Relaxed structures from a DFT study of these cases:
- a Ga dangling bond (backed by three N) with added F near the interface of SiO2 on the polar faces of GaN
- a Ga dangling bond (backed by three N) near the interface of SiO2 on the polar faces of GaN

They can include metastable forms and reference structures, such as a clean host or a free molecule. Learned potentials proposed many of the starting structures, and made any amorphous part.

A periodic cell (FGa79H6N75O73Si33, charge +2, net moment 1 μB), relaxed in HSE06:
267
Lattice="11.4786 0 0 -0.4415 11.4701 0 0.483 -0.349 25.1699" pbc="T T T"
N 2.276 8.828 0.421
N 8.441 7.185 0.481
N 5.394 8.006 0.64
N 4.567 11.077 0.561
N 9.376 4.153 0.674
N 3.181 5.723 0.672
N 0.087 6.456 0.696
N 1.853 0.43 0.829
N 0.977 3.442 0.822
N 6.221 4.852 0.806
N 10.684 9.53 0.819
N 7.713 10.308 0.839
N 10.297 1.153 0.877
N 7.174 1.896 0.925
N 4.085 2.695 0.984
Ga 8.027 5.417 1.183
Ga 1.84 7.05 1.231
Ga 10.228 7.709 1.241
Ga 4.042 9.322 1.18
Ga 6.734 0.051 1.317
Ga 3.685 0.832 1.28
Ga 11.104 4.72 1.343
Ga 4.939 6.222 1.283
Ga 7.181 8.509 1.302
Ga 0.999 10.06 1.291
Ga 8.982 2.406 1.388
Ga 2.721 3.99 1.374
Ga 0.54 1.677 1.471
Ga 5.85 3.133 1.524
Ga 9.439 10.861 1.475
N 8.07 5.477 3.197
N 4.92 6.273 3.235
N 1.862 7.026 3.231
N 10.213 7.745 3.246
N 4.062 9.29 3.196
N 6.728 0.042 3.282
N 3.641 0.832 3.272
N 8.969 2.419 3.344
N 2.71 3.981 3.316
N 11.108 4.706 3.311
N 7.168 8.481 3.272
N 0.988 10.035 3.261
N 0.569 1.657 3.398
N 9.396 10.82 3.405
N 5.841 3.159 3.571
Ga 6.289 5.031 3.595
Ga 1.874 0.332 3.933
Ga 7.265 1.772 3.881
Ga 3.933 2.621 3.875
Ga 9.346 4.217 3.948
Ga 3.177 5.761 3.905
Ga 0.089 6.503 3.89
Ga 5.385 8.044 3.901
Ga 2.319 8.793 3.907
Ga 10.715 9.508 3.934
Ga 7.624 10.258 3.947
Ga 4.519 11.047 3.917
Ga 10.287 1.136 4.008
Ga 0.952 3.457 3.973
Ga 8.484 7.221 3.957
F 6.286 5.441 5.538
N 7.245 1.734 5.81
N 3.929 2.606 5.835
N 1.851 0.336 5.892
Ga 5.763 2.87 5.941
N 0.967 3.451 5.909
N 9.302 4.216 5.914
N 3.231 5.74 5.869
N 0.101 6.494 5.871
N 8.464 7.179 5.942
N 5.401 8.063 5.891
N 2.332 8.805 5.877
N 10.719 9.515 5.89
N 7.639 10.249 5.909
N 4.53 11.079 5.89
N 10.276 1.14 5.956
Ga 3.59 0.82 6.533
Ga 8.922 2.412 6.53
Ga 2.718 3.981 6.536
Ga 11.12 4.711 6.53
Ga 1.867 7.026 6.495
Ga 10.244 7.761 6.548
Ga 9.409 10.794 6.538
Ga 6.76 0.027 6.55
Ga 0.581 1.652 6.551
Ga 4.835 6.412 6.645
Ga 7.189 8.5 6.59
Ga 4.079 9.325 6.563
Ga 0.982 10.046 6.567
Ga 8.086 5.434 6.776
N 6.34 3.91 7.358
N 1.95 7.048 8.422
N 6.777 0.168 8.503
N 3.669 0.925 8.472
N 0.63 1.678 8.505
N 8.945 2.472 8.456
N 2.747 4.025 8.467
N 11.154 4.721 8.471
N 10.291 7.819 8.497
N 4.137 9.34 8.533
N 1.036 10.105 8.54
N 9.45 10.821 8.487
N 5.961 3.408 8.576
N 5.022 6.306 8.553
N 7.214 8.575 8.553
N 8.094 5.578 8.688
Ga 10.298 1.179 9.013
Ga 4.066 2.747 9.027
Ga 0.174 6.53 9.013
Ga 2.347 8.808 9.144
Ga 4.56 11.154 9.126
Ga 1.927 0.41 9.229
Ga 7.248 1.933 9.171
Ga 0.993 3.465 9.186
Ga 9.411 4.227 9.19
Ga 3.226 5.784 9.194
Ga 5.475 8.085 9.238
Ga 10.773 9.564 9.22
Ga 7.697 10.361 9.178
Ga 8.564 7.354 9.268
Ga 6.337 5.145 9.429
N 10.259 1.21 10.885
N 4.056 2.793 10.901
N 0.245 6.542 10.874
N 7.15 1.988 11.085
N 9.39 4.227 11.11
N 3.261 5.791 11.102
N 2.397 8.825 11.083
N 7.764 10.4 11.117
N 4.559 11.182 11.095
N 0.932 3.45 11.199
N 8.545 7.315 11.228
N 5.5 8.089 11.24
N 1.966 0.44 11.271
N 10.819 9.515 11.251
N 6.25 5.018 11.366
Ga 4.141 9.38 11.496
Ga 11.145 4.869 11.637
Ga 6.822 0.184 11.715
Ga 3.785 1.09 11.73
Ga 0.46 1.591 11.713
Ga 8.959 2.436 11.691
Ga 10.39 7.624 11.715
Ga 9.566 10.937 11.687
Ga 5.753 3.157 11.763
Ga 2.756 4.016 11.774
Ga 8.077 5.495 11.845
Ga 1.919 7.027 11.786
Ga 7.291 8.659 11.915
Ga 1.124 10.065 11.926
Ga 4.918 6.321 12.028
O 10.664 6.078 13.077
O 10.991 0.374 13.171
O 4.898 2.088 13.19
H 2.8 3.916 13.298
H 1.71 6.956 13.299
O 6.655 -0.148 13.442
O 8.957 2 13.435
O 8.245 5.312 13.612
O 7.407 8.967 13.696
O 1.514 9.791 13.657
O 4.781 6.44 13.828
Si 9.851 0.948 14.261
Si 9.664 5.599 14.293
Si 7.088 10.387 14.416
O 8.528 11.134 14.718
Si 4.976 2.449 14.814
O 6.08 3.653 14.876
O 10.215 4.262 14.974
O 3.111 8.078 14.973
Si 2.388 9.52 14.973
O 3.578 10.632 14.972
Si 3.908 6.69 15.17
O 3.524 2.929 15.316
O 2.817 5.481 15.327
O 9.66 6.839 15.322
O 10.604 1.689 15.472
O 5.44 1.212 15.72
O 1.013 3.478 15.724
O 6.128 10.279 15.723
Si 10.923 3.204 15.966
Si 2.513 4.022 15.956
O 7.386 5.854 16.043
Si 4.754 11.099 15.991
Si 6.794 4.329 16.176
O 1.513 9.646 16.306
Si 8.534 6.948 16.469
O 4.773 6.788 16.57
O 7.92 3.31 16.712
O 8.193 8.52 16.684
O 10.487 9.883 16.864
O 5.632 4.45 17.3
O 10.358 3.344 17.489
O 2.671 4.111 17.534
Si 0.479 9.614 17.517
Si 9.02 9.653 17.513
O 4.25 10.845 17.501
O 8.101 10.967 17.705
Si 5.275 5.932 17.877
O 9.123 6.463 17.891
Si 8.826 3.2 18.061
O 0.538 8.177 18.284
O 0.876 10.805 18.556
O 6.609 6.423 18.7
O 8.575 1.816 18.834
Si 2.76 4.868 18.939
Si 4.884 -0.165 19.041
Si 8.011 0.318 19.013
O 4.081 5.81 18.951
O 9.397 9.209 19.03
O 8.362 4.354 19.109
Si 8.136 5.959 19.074
O 6.424 0.281 19.182
O 1.468 5.807 19.192
O 3.994 1.163 19.321
Si 0.991 7.304 19.573
O 2.896 3.663 19.985
O 4.028 10.046 20.003
Si 1.185 -0.129 20.082
O 2.257 8.052 20.24
O 1.634 1.409 20.302
Si 3.111 2.105 20.307
Si 9.437 10.108 20.38
O 8.156 11.084 20.358
O 8.593 6.614 20.469
O 10.698 11.101 20.541
O 11.23 7.138 20.63
Si 2.866 9.38 20.925
O 1.693 10.48 21.061
Si 9.773 7.363 21.279
O 9.475 8.942 21.487
O 3.922 2.199 21.708
O 5.355 0.053 22.311
O 3.23 8.934 22.462
Si 4.802 1.461 22.812
O 9.665 6.741 22.811
O 5.731 8.927 23.334
O 4.921 4.472 23.503
O 11.044 4.553 23.514
O 2.31 5.017 23.521
O 1.114 7.611 23.5
O 5.996 2.216 23.633
O 9.748 2.19 23.612
O 6.963 6.522 23.638
O 1.104 1.165 23.721
O 8.344 4.39 23.674
Ga 5.588 10.657 23.718
O 4.261 6.899 23.773
O 8.274 8.604 23.817
Si 2.266 8.677 23.75
O 9.891 10.609 23.824
O 7.765 -0.272 23.857
Ga 6.586 3.973 23.945
Ga 0.741 5.865 23.882
Si 8.517 7.026 23.904
O 1.593 10.16 23.872
O 3.687 0.972 23.962
Si 9.784 3.729 24.02
Si 3.752 5.375 24.04
Si 5.729 7.538 24.029
Ga 10.838 0.851 24.056
Si 2.281 0.237 24.236
Si 8.429 10.129 24.237
H 1.45 3.033 24.969
H 11.111 9.299 24.973
H 7.599 1.537 25.068
H 4.702 2.375 25.14

A periodic cell (FGa79H6N75O73Si33, charge +1), relaxed in HSE06:
267
Lattice="11.4786 0 0 -0.4415 11.4701 0 0.483 -0.349 25.1699" pbc="T T T"
N 2.292 8.803 0.433
N 8.455 7.175 0.472
N 5.406 7.986 0.637
N 4.579 11.052 0.581
N 9.396 4.12 0.654
N 3.186 5.692 0.66
N 0.099 6.432 0.701
N 1.867 0.406 0.839
N 0.991 3.418 0.831
N 6.235 4.831 0.778
N 10.697 9.509 0.83
N 7.718 10.283 0.85
N 10.306 1.133 0.889
N 7.191 1.863 0.907
N 4.085 2.665 0.971
Ga 8.05 5.395 1.154
Ga 1.856 7.02 1.248
Ga 4.06 9.292 1.21
Ga 6.745 0.032 1.349
Ga 3.697 0.807 1.311
Ga 4.943 6.199 1.27
Ga 10.24 7.686 1.258
Ga 7.186 8.481 1.327
Ga 1.014 10.035 1.31
Ga 8.986 2.385 1.403
Ga 2.736 3.964 1.393
Ga 11.114 4.695 1.352
Ga 0.552 1.653 1.485
Ga 5.858 3.099 1.488
Ga 9.447 10.837 1.489
N 8.111 5.459 3.135
N 4.926 6.238 3.2
N 1.883 6.994 3.242
N 4.087 9.248 3.222
N 6.739 0.03 3.309
N 3.659 0.806 3.291
N 2.731 3.948 3.33
N 11.126 4.682 3.314
N 10.228 7.722 3.255
N 7.172 8.45 3.291
N 1.005 10.01 3.275
N 0.577 1.631 3.408
N 8.965 2.397 3.356
N 9.403 10.794 3.414
N 5.852 3.131 3.492
Ga 6.317 4.992 3.511
Ga 1.888 0.312 3.949
Ga 7.242 1.78 3.912
Ga 3.98 2.601 3.898
Ga 9.353 4.205 3.947
Ga 3.21 5.729 3.933
Ga 0.108 6.481 3.907
Ga 2.337 8.763 3.927
Ga 10.727 9.485 3.948
Ga 4.531 11.009 3.942
Ga 10.288 1.116 4.013
Ga 0.969 3.434 3.983
Ga 8.493 7.184 3.976
Ga 5.398 7.971 3.961
Ga 7.628 10.231 3.965
F 6.469 5.568 5.296
N 1.861 0.321 5.903
N 7.22 1.76 5.852
N 3.959 2.58 5.853
N 0.966 3.435 5.915
N 9.305 4.216 5.908
N 3.271 5.704 5.892
N 0.13 6.483 5.882
N 2.346 8.781 5.891
N 10.73 9.503 5.9
N 7.634 10.231 5.922
N 4.537 11.024 5.908
N 10.274 1.124 5.957
N 8.487 7.16 5.961
N 5.407 7.93 5.956
Ga 5.78 2.925 6.07
Ga 3.611 0.797 6.539
Ga 8.935 2.416 6.519
Ga 2.723 3.962 6.538
Ga 11.115 4.709 6.531
Ga 1.918 6.994 6.511
Ga 9.408 10.776 6.542
Ga 6.756 0.02 6.556
Ga 0.584 1.639 6.553
Ga 10.251 7.741 6.556
Ga 7.182 8.462 6.6
Ga 4.113 9.241 6.585
Ga 0.998 10.026 6.573
Ga 8.001 5.38 6.774
Ga 4.969 6.131 6.76
N 6.131 4.327 7.182
N 8.943 2.502 8.441
N 1.94 7.066 8.44
N 6.771 0.205 8.5
N 3.671 0.967 8.477
N 0.619 1.689 8.506
N 5.913 3.516 8.474
N 2.721 4.059 8.474
N 11.147 4.738 8.473
N 10.286 7.833 8.508
N 1.036 10.121 8.546
N 9.445 10.835 8.488
N 7.206 8.595 8.569
N 4.132 9.367 8.554
N 8.081 5.588 8.705
N 4.979 6.367 8.686
Ga 10.28 1.197 9.002
Ga 4.08 2.82 9.006
Ga 0.168 6.545 9.015
Ga 7.189 2.04 9.077
Ga 4.556 11.183 9.117
Ga 1.929 0.433 9.218
Ga 0.984 3.481 9.179
Ga 9.402 4.256 9.184
Ga 3.205 5.814 9.239
Ga 2.346 8.824 9.152
Ga 10.77 9.579 9.215
Ga 7.684 10.39 9.17
Ga 8.552 7.362 9.264
Ga 5.465 8.118 9.269
Ga 6.305 5.168 9.441
N 10.245 1.229 10.874
N 4.046 2.822 10.892
N 0.235 6.559 10.881
N 7.128 2.027 11.027
N 9.381 4.248 11.11
N 2.389 8.844 11.097
N 7.753 10.425 11.111
N 4.548 11.208 11.092
N 0.917 3.466 11.195
N 3.231 5.804 11.155
N 8.534 7.335 11.235
N 1.954 0.46 11.266
N 5.49 8.122 11.283
N 10.811 9.537 11.251
N 6.24 5.034 11.385
Ga 4.132 9.409 11.504
Ga 11.132 4.883 11.632
Ga 6.812 0.223 11.679
Ga 3.771 1.115 11.7
Ga 0.446 1.613 11.695
Ga 8.934 2.454 11.655
Ga 10.378 7.646 11.704
Ga 9.553 10.957 11.672
Ga 5.743 3.18 11.751
Ga 2.738 4.023 11.785
Ga 8.066 5.511 11.843
Ga 1.898 7.051 11.811
Ga 7.284 8.686 11.916
Ga 1.115 10.087 11.923
Ga 4.909 6.341 12.037
O 10.662 6.087 13.083
O 10.977 0.398 13.163
O 4.893 2.115 13.187
H 2.751 3.867 13.307
H 1.664 7.014 13.321
O 6.665 -0.098 13.42
O 8.947 2.034 13.412
O 8.236 5.336 13.617
O 7.418 9.01 13.696
O 1.499 9.819 13.663
O 4.777 6.444 13.847
Si 9.84 0.985 14.241
Si 9.656 5.622 14.29
Si 7.086 10.433 14.397
O 8.518 11.181 14.726
Si 4.969 2.472 14.805
O 6.074 3.673 14.881
O 10.2 4.296 15
O 3.114 8.102 14.976
Si 2.38 9.54 14.969
O 3.567 10.657 14.973
Si 3.901 6.709 15.178
O 3.52 2.955 15.319
O 2.801 5.508 15.346
O 9.649 6.866 15.32
O 10.595 1.721 15.457
O 5.425 1.237 15.722
O 1.004 3.502 15.741
O 6.124 10.313 15.704
Si 10.914 3.227 15.97
Si 2.508 4.042 15.961
O 7.375 5.873 16.05
Si 4.748 11.122 15.983
Si 6.787 4.346 16.178
O 1.512 9.655 16.309
Si 8.526 6.965 16.468
O 4.76 6.807 16.586
O 7.912 3.327 16.717
O 8.182 8.535 16.695
O 10.485 9.888 16.867
O 5.629 4.467 17.307
O 10.351 3.348 17.498
O 2.677 4.115 17.541
Si 0.477 9.616 17.518
Si 9.016 9.666 17.515
O 4.256 10.85 17.495
O 8.102 10.983 17.71
Si 5.27 5.946 17.884
O 9.117 6.474 17.888
Si 8.817 3.212 18.065
O 0.535 8.174 18.279
O 0.877 10.8 18.564
O 6.604 6.44 18.706
O 8.559 1.831 18.84
Si 2.763 4.868 18.947
Si 4.883 -0.167 19.037
Si 8.009 0.327 19.019
O 4.081 5.815 18.964
O 9.395 9.222 19.032
O 8.355 4.368 19.112
Si 8.132 5.974 19.074
O 6.422 0.277 19.189
O 1.469 5.807 19.197
O 3.993 1.164 19.31
Si 0.99 7.305 19.572
O 2.903 3.66 19.991
O 4.022 10.045 19.999
Si 1.189 -0.131 20.089
O 2.255 8.056 20.234
O 1.639 1.408 20.3
Si 3.118 2.1 20.308
Si 9.438 10.116 20.385
O 8.16 11.096 20.363
O 8.591 6.629 20.467
O 10.7 11.108 20.545
O 11.228 7.14 20.625
Si 2.868 9.376 20.932
O 1.696 10.479 21.069
Si 9.774 7.367 21.283
O 9.482 8.948 21.487
O 3.935 2.175 21.702
O 5.367 0.024 22.319
O 3.235 8.917 22.46
Si 4.814 1.435 22.81
O 9.668 6.739 22.806
O 5.73 8.911 23.335
O 4.934 4.461 23.48
O 11.049 4.547 23.497
O 2.321 4.997 23.504
O 1.133 7.588 23.504
O 6.005 2.198 23.618
O 9.782 2.167 23.58
O 6.975 6.512 23.632
O 1.117 1.136 23.73
O 8.357 4.354 23.652
Ga 5.595 10.639 23.742
O 4.268 6.881 23.773
O 8.275 8.6 23.806
Si 2.286 8.651 23.764
O 9.898 10.591 23.839
O 7.773 -0.289 23.856
Ga 6.596 3.954 23.942
Ga 0.756 5.842 23.895
Si 8.524 7.025 23.906
O 1.611 10.135 23.88
O 3.696 0.947 23.954
Si 9.801 3.703 24.005
Si 3.762 5.351 24.034
Si 5.737 7.523 24.033
Ga 10.852 0.83 24.075
Si 2.296 0.211 24.249
Si 8.435 10.115 24.252
H 1.468 3.007 24.98
H 11.126 9.278 24.985
H 7.635 1.481 25.051
H 4.67 2.335 25.125

A periodic cell (FGa79H6N75O73Si33, charge +1), relaxed in HSE06:
267
Lattice="11.4786 0 0 -0.4415 11.4701 0 0.483 -0.349 25.1699" pbc="T T T"
N 2.308 8.849 0.431
N 8.466 7.214 0.476
N 9.421 4.156 0.632
N 5.387 8.011 0.638
N 4.604 11.116 0.599
N 6.221 4.867 0.685
N 3.24 5.726 0.687
N 0.151 6.458 0.663
N 1.9 0.462 0.85
N 1.024 3.467 0.847
N 10.724 9.603 0.77
N 7.727 10.41 0.802
N 10.323 1.194 0.885
N 7.203 1.941 0.894
N 4.116 2.718 0.965
Ga 8.006 5.364 1.091
Ga 10.333 7.764 1.091
Ga 1.903 7.055 1.236
Ga 7.145 8.624 1.175
Ga 4.071 9.354 1.204
Ga 3.727 0.883 1.348
Ga 11.133 4.736 1.336
Ga 5.008 6.204 1.344
Ga 1.043 10.096 1.305
Ga 6.756 0.135 1.383
Ga 8.99 2.433 1.421
Ga 2.775 3.997 1.427
Ga 0.571 1.704 1.49
Ga 5.88 3.193 1.517
Ga 9.458 10.902 1.473
N 8.057 5.432 3.084
N 10.314 7.795 3.127
N 7.167 8.578 3.133
N 1.91 7.041 3.231
Ga 8.526 7.259 3.229
N 4.102 9.313 3.216
N 6.759 0.121 3.346
N 3.685 0.89 3.331
N 11.143 4.728 3.304
N 5.009 6.259 3.3
N 1.027 10.069 3.272
N 0.584 1.679 3.414
N 8.958 2.442 3.381
N 5.876 3.2 3.435
N 2.772 3.982 3.364
N 9.418 10.842 3.402
Ga 9.369 4.252 3.94
Ga 3.232 5.771 3.94
Ga 0.131 6.519 3.873
Ga 5.438 8.052 3.904
Ga 2.356 8.812 3.918
Ga 10.747 9.547 3.923
Ga 1.916 0.379 3.958
Ga 10.291 1.171 4.018
Ga 7.196 1.904 4.005
Ga 4.088 2.682 3.997
Ga 1.002 3.477 3.988
Ga 6.344 5.004 3.964
Ga 7.639 10.306 3.951
Ga 4.547 11.078 3.958
F 8.082 7.03 5.07
N 1.892 0.379 5.913
N 7.175 1.914 5.944
N 4.072 2.688 5.948
N 0.988 3.466 5.923
N 9.351 4.259 5.913
N 6.328 4.997 5.937
N 3.243 5.761 5.891
N 0.119 6.522 5.86
N 5.449 8.052 5.901
N 2.347 8.82 5.886
N 10.741 9.546 5.886
N 7.631 10.299 5.924
N 4.546 11.082 5.925
N 10.283 1.151 5.966
Ga 8.943 2.437 6.542
Ga 11.138 4.728 6.538
Ga 1.917 7.028 6.504
N 8.492 7.271 6.469
Ga 6.751 0.134 6.571
Ga 3.649 0.886 6.557
Ga 0.593 1.67 6.567
Ga 5.845 3.204 6.56
Ga 2.747 3.991 6.556
Ga 4.997 6.267 6.587
Ga 10.38 7.816 6.62
Ga 4.102 9.305 6.574
Ga 1.02 10.083 6.572
Ga 9.409 10.81 6.556
Ga 7.088 8.646 6.748
Ga 8.018 5.35 6.794
N 1.915 7.032 8.432
N 6.762 0.129 8.53
N 3.638 0.885 8.506
N 0.601 1.658 8.522
N 8.919 2.443 8.472
N 5.836 3.219 8.509
N 2.712 3.999 8.496
N 11.128 4.704 8.483
N 10.259 7.787 8.549
N 4.119 9.3 8.55
N 1.002 10.079 8.549
N 9.424 10.793 8.506
N 4.991 6.262 8.553
N 8.015 5.456 8.701
N 7.165 8.572 8.663
Ga 10.267 1.158 9.027
Ga 0.16 6.496 9.04
Ga 7.156 1.94 9.146
Ga 4.041 2.711 9.069
Ga 2.324 8.785 9.147
Ga 4.541 11.118 9.137
Ga 1.902 0.384 9.232
Ga 0.973 3.447 9.195
Ga 9.388 4.18 9.203
Ga 3.207 5.76 9.185
Ga 10.743 9.542 9.249
Ga 7.671 10.361 9.234
Ga 6.226 4.956 9.316
Ga 8.495 7.269 9.274
Ga 5.423 8.01 9.275
N 10.229 1.169 10.902
N 0.216 6.504 10.896
N 3.982 2.746 10.95
N 7.118 1.948 11.091
N 9.364 4.183 11.124
N 3.221 5.756 11.105
N 2.364 8.791 11.09
N 4.528 11.14 11.117
N 0.894 3.417 11.214
N 8.502 7.259 11.23
N 7.74 10.37 11.165
N 1.922 0.395 11.283
N 6.198 4.94 11.306
N 5.461 8.042 11.275
N 10.783 9.475 11.273
Ga 4.11 9.338 11.51
Ga 6.788 0.158 11.732
Ga 3.738 1.038 11.742
Ga 0.43 1.562 11.712
Ga 8.916 2.392 11.692
Ga 11.109 4.829 11.65
Ga 10.347 7.579 11.713
Ga 9.538 10.903 11.717
Ga 5.707 3.1 11.757
Ga 2.713 3.987 11.793
Ga 8.011 5.429 11.81
Ga 1.893 6.992 11.795
Ga 7.256 8.613 11.925
Ga 1.09 10.025 11.928
Ga 4.892 6.254 12.005
O 10.625 6.042 13.085
O 10.958 0.335 13.196
O 4.868 2.043 13.215
H 2.725 3.93 13.322
H 1.681 6.933 13.309
O 8.926 1.966 13.447
O 6.626 -0.174 13.465
O 8.187 5.287 13.593
O 7.379 8.933 13.711
O 1.485 9.76 13.663
O 4.763 6.372 13.819
Si 9.819 0.918 14.273
Si 9.604 5.568 14.277
Si 7.061 10.354 14.426
O 8.497 11.104 14.743
Si 4.943 2.42 14.824
O 6.043 3.627 14.891
O 3.122 8.058 14.95
O 10.152 4.238 14.978
Si 2.375 9.488 14.963
O 3.552 10.615 14.966
Si 3.896 6.656 15.152
O 3.491 2.905 15.331
O 2.786 5.467 15.335
O 9.61 6.814 15.304
O 10.569 1.668 15.485
O 5.409 1.191 15.744
O 0.971 3.472 15.713
O 6.1 10.247 15.736
Si 2.477 4.005 15.949
Si 10.883 3.189 15.961
O 7.347 5.835 16.046
Si 4.728 11.074 15.988
Si 6.761 4.307 16.181
O 1.508 9.597 16.303
Si 8.497 6.932 16.458
O 4.754 6.761 16.561
O 7.893 3.296 16.718
O 8.17 8.507 16.678
O 10.475 9.86 16.852
O 5.609 4.428 17.317
O 10.333 3.335 17.491
O 2.627 4.093 17.53
Si 0.466 9.591 17.507
Si 9.004 9.641 17.497
O 4.215 10.807 17.494
O 8.093 10.962 17.691
Si 5.25 5.915 17.874
O 9.092 6.45 17.88
Si 8.802 3.192 18.063
O 0.518 8.159 18.283
O 0.866 10.788 18.538
O 6.581 6.411 18.703
O 8.55 1.808 18.833
Si 2.73 4.851 18.932
O 4.049 5.796 18.941
Si 4.86 -0.182 19.023
Si 7.989 0.307 18.996
O 9.375 9.198 19.016
O 8.339 4.346 19.111
Si 8.112 5.951 19.071
O 6.402 0.264 19.152
O 1.441 5.791 19.195
O 3.974 1.152 19.289
Si 0.979 7.292 19.572
O 2.87 3.645 19.976
O 4.008 10.04 19.998
Si 1.169 -0.149 20.066
O 2.253 8.033 20.23
O 1.626 1.386 20.29
Si 3.1 2.088 20.289
O 8.13 11.073 20.342
Si 9.415 10.106 20.362
O 8.581 6.613 20.459
O 10.676 11.099 20.508
O 11.218 7.14 20.629
Si 2.853 9.364 20.921
O 1.661 10.446 21.047
Si 9.758 7.368 21.269
O 9.454 8.946 21.473
O 3.928 2.179 21.674
O 5.346 0.035 22.314
O 3.237 8.924 22.447
Si 4.821 1.464 22.786
O 9.658 6.767 22.802
O 4.948 4.499 23.434
O 5.723 8.96 23.383
O 9.809 2.216 23.54
O 11.066 4.596 23.468
O 2.353 4.997 23.532
O 1.139 7.63 23.512
O 6.029 2.229 23.558
O 8.374 4.4 23.642
O 6.975 6.573 23.621
O 1.146 1.185 23.743
O 7.788 -0.231 23.763
O 4.256 6.909 23.77
Si 2.301 8.69 23.762
O 8.302 8.652 23.843
Ga 5.608 10.7 23.75
O 9.922 10.659 23.794
Ga 6.601 3.977 23.912
Ga 0.799 5.864 23.863
Si 8.523 7.066 23.899
O 1.655 10.188 23.879
O 3.719 1.01 23.956
Si 9.821 3.747 23.978
Si 5.717 7.552 24.038
Ga 10.877 0.895 24.069
Si 3.795 5.368 24.051
Si 8.452 10.201 24.203
Si 2.33 0.265 24.259
H 11.161 9.432 24.933
H 7.651 1.551 25.039
H 1.522 3.056 24.996
H 4.682 2.38 25.12
